Relaxed structures from a DFT study of interstitial F in a stack of monoclinic HfO2(001) between TaC(001) electrodes

They can include metastable forms and reference structures, such as a clean host or a free molecule. Learned potentials proposed many of the starting structures, and made any amorphous part.

A periodic cell (C65FHf60O120Ta65), relaxed in r2SCAN:
311
Lattice="11.465 0 0 0.1213 11.555 0 0.0955 0.932 28.1631" pbc="T T T"
Ta 11.351 0.502 0.026
C 10.865 2.752 0.016
C 1.204 5.405 -0.001
Ta 3.363 5.764 0.038
Ta 5.157 8.604 0.037
Ta 9.755 9.412 0.016
C 9.144 0.095 0.059
Ta 4.229 1.369 0.065
Ta 8.774 2.374 0.077
Ta 1.594 3.184 0.076
Ta 6.069 3.973 0.08
Ta 7.93 6.696 0.055
Ta 0.849 7.622 0.067
C 4.848 10.737 0.083
Ta 7.1 11.244 0.085
Ta 10.494 5.025 0.197
Ta 5.607 6.276 2.137
C 11.334 0.525 2.22
Ta 2.064 0.95 2.201
C 4.278 1.399 2.221
Ta 6.508 1.866 2.186
C 8.703 2.308 2.238
Ta 10.892 2.695 2.25
C 1.642 3.182 2.226
Ta 3.87 3.615 2.231
C 6.056 4.074 2.239
C 10.486 4.98 2.241
C 3.442 5.85 2.211
C 7.85 6.754 2.212
Ta 10.08 7.252 2.25
C 0.825 7.635 2.229
Ta 3.027 8.087 2.219
C 5.245 8.525 2.208
Ta 7.475 8.954 2.165
C 9.664 9.42 2.216
Ta 0.399 9.881 2.227
C 2.617 10.295 2.209
C 7.043 11.187 2.231
Ta 9.275 11.601 2.247
Ta 8.219 4.559 2.26
Ta 1.291 5.417 2.259
Ta 4.815 10.744 2.258
C 2.068 0.969 4.442
Ta 4.29 1.399 4.439
C 6.484 1.86 4.435
Ta 8.68 2.313 4.45
Ta 1.628 3.199 4.443
C 3.853 3.633 4.434
Ta 6.07 4.092 4.434
C 8.277 4.536 4.438
Ta 10.485 4.985 4.448
Ta 3.457 5.877 4.437
C 5.647 6.307 4.434
Ta 7.837 6.763 4.439
C 3.027 8.077 4.428
C 7.451 8.971 4.448
C 0.407 9.864 4.437
C 4.817 10.742 4.445
Ta 7.03 11.182 4.444
C 9.241 11.648 4.441
Ta 11.34 0.547 4.456
C 10.905 2.755 4.463
C 1.229 5.415 4.457
C 10.069 7.2 4.475
Ta 0.82 7.627 4.477
Ta 5.247 8.527 4.455
Ta 9.659 9.408 4.462
Ta 2.602 10.286 4.461
C 4.269 1.413 6.646
C 8.688 2.319 6.637
Ta 3.825 3.654 6.639
C 6.053 4.088 6.641
Ta 8.278 4.553 6.616
Ta 3.04 8.044 6.632
Ta 0.355 9.903 6.645
Ta 4.851 10.736 6.634
C 7.031 11.199 6.643
Ta 9.225 11.63 6.637
C 11.328 0.544 6.663
Ta 2.088 1.023 6.681
Ta 6.447 1.871 6.687
Ta 10.919 2.752 6.706
C 1.65 3.2 6.679
C 10.487 4.984 6.688
Ta 1.24 5.383 6.666
C 3.44 5.86 6.681
Ta 5.659 6.306 6.725
C 7.856 6.753 6.663
Ta 10.028 7.219 6.72
C 0.803 7.641 6.676
C 5.245 8.528 6.688
Ta 7.477 8.978 6.749
C 9.657 9.433 6.672
C 2.604 10.301 6.669
Ta 2.556 10.238 8.741
Ta 11.339 0.633 8.824
Ta 4.239 1.33 8.817
Ta 8.669 2.337 8.779
C 3.845 3.631 8.83
Ta 6.006 4.016 8.802
C 8.262 4.523 8.799
Ta 7.878 6.603 8.847
Ta 0.818 7.621 8.827
Ta 5.192 8.609 8.841
Ta 9.753 9.567 8.84
Ta 7.041 11.288 8.8
C 6.449 1.876 8.92
Ta 1.698 3.251 8.877
Ta 10.508 4.94 8.859
Ta 3.408 5.892 8.881
C 3.007 8.077 8.859
C 0.413 9.889 8.867
C 4.801 10.726 8.906
C 9.263 11.698 8.859
C 2.094 0.963 8.976
C 10.863 2.791 9.024
C 1.228 5.418 8.952
C 5.654 6.277 8.98
C 10.006 7.166 9.027
C 7.508 9.066 8.976
O 4.352 1.458 10.938
O 8.387 2.465 10.903
O 7.824 6.426 10.93
O 0.26 7.668 10.93
O 0.124 1.049 11.033
O 1.848 3.013 11.039
O 3.716 5.611 11.021
O 5.799 8.439 10.96
O 9.751 9.879 11.049
O 7.039 11.4 11.024
Hf 6.383 1.882 11.125
O 6.031 4.005 11.104
O 10.335 4.873 11.232
Hf 5.778 6.035 11.159
Hf 7.648 9.509 11.182
F 1.679 10.644 11.167
Hf 10.22 2.735 11.447
Hf 9.817 6.817 11.425
O 3.164 8.4 11.368
Hf 2.453 1.036 11.518
Hf 11.097 10.946 12.076
Hf 2.734 4.342 12.256
Hf 1.591 7.882 12.296
O 9.684 0.92 12.463
O 8.538 8.21 12.521
Hf 4.599 9.092 12.457
O 3.705 10.886 12.669
O 1.737 5.983 12.805
O 3.248 2.428 13.189
O 5.499 7.162 13.184
O 0.844 9.509 13.271
O 6.526 9.766 13.325
O 1.41 0.573 13.394
O 6.049 1.525 13.522
O 9.389 3.132 13.477
O 11.011 7.189 13.498
O 4.248 4.792 13.643
O 1.093 3.827 13.768
O 8.227 6.014 13.84
O 3.333 8.481 13.993
Hf 7.403 7.8 14.135
O 10.361 10.762 14.057
Hf 2.509 10.504 14.345
Hf 9.519 1.156 14.421
Hf 4.949 3.043 14.416
Hf 0.468 5.662 14.49
Hf 1.705 2.175 14.734
Hf 6.28 11.306 14.698
Hf 8.556 4.374 14.825
Hf 4.183 6.626 14.817
Hf 10.903 8.958 14.843
O 11.208 1.769 15.211
O 6.592 3.955 15.177
O 8.913 8.597 15.23
O 4.34 11.035 15.191
O 2.131 6.314 15.316
O 8.171 11.686 15.528
O 10.488 4.721 15.702
O 3.58 2.44 15.778
O 6.031 7.002 15.763
O 1.349 9.363 15.811
O 2.104 11.844 16.011
O 8.906 2.533 16.073
O 11.317 7.162 16.136
O 6.615 9.609 16.063
O 4.378 4.959 16.226
O 5.812 1.055 16.406
O 1.329 3.285 16.555
O 3.726 7.802 16.581
O 10.523 10.05 16.645
O 8.243 5.435 16.674
Hf 10.793 2.876 17.002
Hf 8.504 9.745 16.964
Hf 3.975 12.099 16.999
Hf 6.24 5.186 17.077
Hf 1.733 7.505 17.052
Hf 7.549 1.572 17.344
Hf 9.958 6.194 17.44
Hf 5.423 8.503 17.397
Hf 0.808 10.78 17.409
Hf 3.056 3.916 17.455
O 11.229 1.039 17.76
O 8.974 7.955 17.815
O 4.484 10.318 17.812
O 6.705 3.375 17.867
O 2.18 5.732 17.916
O 8.579 11.454 18.25
O 3.909 2.19 18.358
O 10.855 4.511 18.373
O 6.287 6.805 18.429
O 1.741 9.118 18.423
O 9.3 2.454 18.649
O 2.495 11.675 18.605
O 7.082 9.371 18.667
O 4.776 4.727 18.827
O 0.172 7.075 18.758
O 6.491 1.223 19.166
O 1.972 3.589 19.245
O 4.333 8.182 19.236
O 8.918 5.889 19.329
O 11.279 10.51 19.267
Hf 10.152 0.73 19.577
Hf 3.389 9.986 19.623
Hf 5.654 3.04 19.689
Hf 1.095 5.407 19.686
Hf 7.962 7.694 19.675
Hf 2.405 1.745 19.977
Hf 9.377 4.061 20.029
Hf 7.123 11.003 20.015
Hf 4.833 6.425 20.118
Hf 0.208 8.706 20.114
O 0.396 1.469 20.382
O 9.668 8.495 20.394
O 5.124 10.692 20.436
O 2.84 6.031 20.546
O 7.392 3.639 20.564
O 4.279 2.067 20.934
O 8.992 11.253 20.883
O 11.245 4.359 20.988
O 6.72 6.647 21.081
O 2.111 8.998 21.069
O 9.605 2.174 21.248
O 2.811 11.464 21.19
O 7.366 9.161 21.283
O 0.588 6.808 21.394
O 5.183 4.468 21.538
O 2.025 2.785 21.829
O 4.43 7.578 21.838
O 6.75 12.179 21.867
O 9.046 4.928 21.974
O 11.273 9.715 21.987
Hf 4.734 11.798 22.188
Hf 11.481 2.469 22.254
Hf 2.481 7.167 22.323
Hf 9.219 9.488 22.27
Hf 7.094 4.752 22.378
Hf 8.312 1.444 22.636
Hf 3.682 3.467 22.615
Hf 10.804 5.709 22.717
Hf 1.563 10.52 22.672
O 9.656 7.465 22.808
Hf 6.162 8.147 22.764
O 0.618 12.281 23.102
O 3.156 5.415 23.156
O 5.314 10.086 23.182
O 4.555 1.863 23.516
O 7.252 3.045 23.514
O 9.171 11.297 23.459
O 0.228 4.033 23.573
O 6.951 6.349 23.712
O 2.436 8.831 23.731
O 3.251 11.415 23.688
O 9.947 2.152 23.859
O 7.86 9.008 23.888
O 1.054 6.653 24.061
O 4.974 7.929 24.418
O 2.77 3.317 24.517
O 9.825 5.396 24.618
O 0.592 10.331 24.598
Hf 8.809 7.134 24.653
Hf 4.065 9.776 24.795
Hf 10.707 11.809 24.813
Hf 2.273 5.231 25.031
Hf 3.258 1.455 25.163
Hf 0.706 8.432 25.165
O 10.321 8.161 25.3
Hf 10.621 3.556 25.418
Hf 6.764 2.74 25.892
Hf 5.67 6.708 25.89
Hf 7.606 10.174 25.87
O 7.228 12.184 25.912
O 11.363 1.664 25.996
O 6.174 4.781 25.988
O 3.582 6.381 25.995
O 4.756 2.166 26.123
O 8.747 3.185 26.116
O 0.924 4.359 26.134
O 7.552 7.765 26.104
O 5.572 9.81 26.084
O 9.611 10.652 26.057
O 3.103 11.186 26.078
C 2.188 1.902 28.009
C 6.625 2.763 28.117
C 5.708 7.171 28.068
C 3.146 8.995 28.077
C 7.574 9.939 28.076
C 0.526 10.793 28.088
Ta 2.695 11.229 28.149
C 3.918 4.521 28.157
C 8.397 5.47 28.151
C 10.167 8.124 28.156
